Relaxed surfaces of SmTc2Si2 (I4/mmm)

Miller indices refer to the conventional cell with roughly a = 4.1 Å, c = 10.1 Å. A slab's termination, or an adsorbate's site, needn't be the most stable one. Unless it was free, the lattice is the bulk crystal's, which may come from another functional.

A (001) slab (8 Si, 4 Sm and 8 Tc atoms, net moment 3.3 μB), relaxed in r2SCAN:
20
Lattice="5.8462 0 0 0 5.8462 0 0 0 25.6826" pbc="T T F"
Sm 0 0 8.167
Si 2.923 0 9.053
Si 0 2.923 9.053
Tc 1.507 1.507 10.295
Tc 4.339 1.507 10.295
Tc 1.507 4.339 10.295
Tc 4.339 4.339 10.295
Si 0 0 11.486
Si 2.923 2.923 11.646
Sm 2.923 0 12.841
Sm 0 2.923 12.841
Si 0 0 14.036
Si 2.923 2.923 14.197
Tc 1.416 1.416 15.388
Tc 4.43 1.416 15.388
Tc 1.416 4.43 15.388
Tc 4.43 4.43 15.388
Si 2.923 0 16.629
Si 0 2.923 16.629
Sm 2.923 2.923 17.515

A (001) slab (4 Si, 2 Sm and 4 Tc atoms, net moment 2 μB), relaxed in r2SCAN with the first 5 atoms held:
10
Lattice="4.1339 0 0 0 4.1339 0 0 0 24.4006" pbc="T T F"
Tc 2.067 0 10.286
Tc 0 2.067 10.286
Si 0 0 11.559
Sm 2.067 2.067 12.841
Si 0 0 14.123
Sm 0 0 8.109
Si 2.067 2.067 8.964
Tc 2.067 0 15.369
Tc 0 2.067 15.369
Si 2.067 2.067 16.543

A (112) slab (10 Si, 5 Sm and 10 Tc atoms, net moment 4.3 μB), relaxed in r2SCAN:
25
Lattice="5.8462 0 0 0 5.8881 0 0 0 26.8827" pbc="T T F"
Si 0 2.962 7.906
Sm 2.923 4.156 8.389
Tc 1.643 1.269 8.511
Tc 4.203 1.269 8.511
Si 0 5.274 8.814
Si 2.923 1.932 10.46
Tc 1.42 0.04 10.775
Tc 4.426 0.04 10.775
Sm 0 2.987 10.987
Si 2.923 4.155 11.531
Si 0 0.402 12.772
Sm 2.923 1.535 13.441
Tc 1.48 4.479 13.441
Tc 4.367 4.479 13.441
Si 0 2.667 14.111
Si 2.923 4.802 15.352
Sm 0 0.082 15.896
Tc 1.42 3.029 16.108
Tc 4.426 3.029 16.108
Si 2.923 1.138 16.423
Si 0 3.683 18.068
Tc 1.643 1.801 18.371
Tc 4.203 1.801 18.371
Sm 2.923 4.802 18.493
Si 0 0.107 18.977

A (116) slab (14 Si, 7 Sm and 14 Tc atoms, net moment 4.9 μB), relaxed in r2SCAN:
35
Lattice="5.8462 0 0 0 10.1502 0 0 0 25.0207" pbc="T T F"
Si 0 3.48 7.883
Tc 1.652 5.196 8.178
Tc 4.194 5.196 8.178
Sm 0 0.188 8.366
Si 0 6.967 8.44
Si 2.923 0.647 9.149
Tc 1.529 2.611 9.518
Tc 4.317 2.611 9.518
Sm 2.923 7.647 9.592
Si 2.923 4.504 10.079
Si 0 8.307 10.605
Tc 1.479 0.047 11.021
Tc 4.367 0.047 11.021
Sm 0 5.101 10.966
Si 0 1.966 11.335
Si 2.923 5.835 12.175
Sm 2.923 2.622 12.51
Tc 1.382 7.697 12.51
Tc 4.464 7.697 12.51
Si 2.923 9.559 12.845
Si 0 3.278 13.686
Tc 1.479 5.198 14
Tc 4.367 5.198 14
Sm 0 0.143 14.055
Si 0 7.087 14.415
Si 2.923 0.74 14.941
Sm 2.923 7.747 15.429
Tc 1.529 2.633 15.503
Tc 4.317 2.633 15.503
Si 2.923 4.597 15.872
Si 0 8.427 16.581
Sm 0 5.057 16.655
Tc 1.652 0.048 16.843
Tc 4.194 0.048 16.843
Si 0 1.765 17.138

A (105) slab (24 Si, 12 Sm and 24 Tc atoms, net moment 8 μB), relaxed in r2SCAN:
60
Lattice="8.2678 0 0 -2.0669 11.5296 0 0 0 26.4558" pbc="T T F"
Sm 0.018 0.136 8.138
Si 6.174 2.386 8.06
Si 2.085 2.528 8.188
Tc 6.188 4.759 8.32
Tc 2.074 4.87 8.356
Tc -0.045 3.069 9.131
Tc 4.181 3.039 9.198
Si -0.011 5.494 9.342
Si 4.139 5.482 9.385
Sm 2.074 7.726 9.627
Sm 6.199 7.724 9.621
Si 0.033 10.067 9.62
Si 4.115 10.055 9.633
Tc 2.142 0.968 9.99
Tc 6.122 0.959 9.968
Tc 2.063 10.688 10.863
Si -0.006 1.525 11.024
Tc 6.21 10.547 10.973
Si 4.142 1.597 11.17
Sm 2.07 4.084 11.296
Sm 6.197 4.082 11.339
Si -0.008 6.608 11.685
Si 4.143 6.608 11.709
Tc -0.063 9.073 11.871
Tc 4.193 9.066 11.89
Tc 2.065 7.171 12.779
Tc 6.207 7.188 12.81
Si 2.063 9.583 13.023
Sm 2.064 0.416 13.226
Sm 6.204 0.41 13.23
Si 6.201 9.592 13.2
Si 0 2.764 13.256
Si 4.138 2.773 13.432
Tc -0.006 5.168 13.645
Tc 4.136 5.185 13.676
Tc 2.008 3.29 14.565
Tc 6.263 3.283 14.584
Si 2.058 5.748 14.747
Si 6.209 5.748 14.77
Sm 0.004 8.274 15.117
Sm 4.131 8.272 15.16
Si 2.059 10.759 15.286
Si 6.207 10.831 15.432
Tc -0.009 1.809 15.483
Tc 4.138 1.667 15.592
Tc 0.079 11.397 16.488
Tc 4.058 11.388 16.466
Si 2.086 2.301 16.823
Si 6.168 2.289 16.836
Sm 0.002 4.632 16.835
Sm 4.127 4.63 16.828
Si 2.062 6.874 17.071
Si 6.212 6.862 17.114
Tc 2.02 9.317 17.258
Tc 6.246 9.287 17.324
Tc 4.127 7.486 18.1
Tc 0.013 7.597 18.136
Sm -0.018 0.69 18.318
Si 4.116 9.828 18.268
Si 0.027 9.97 18.396
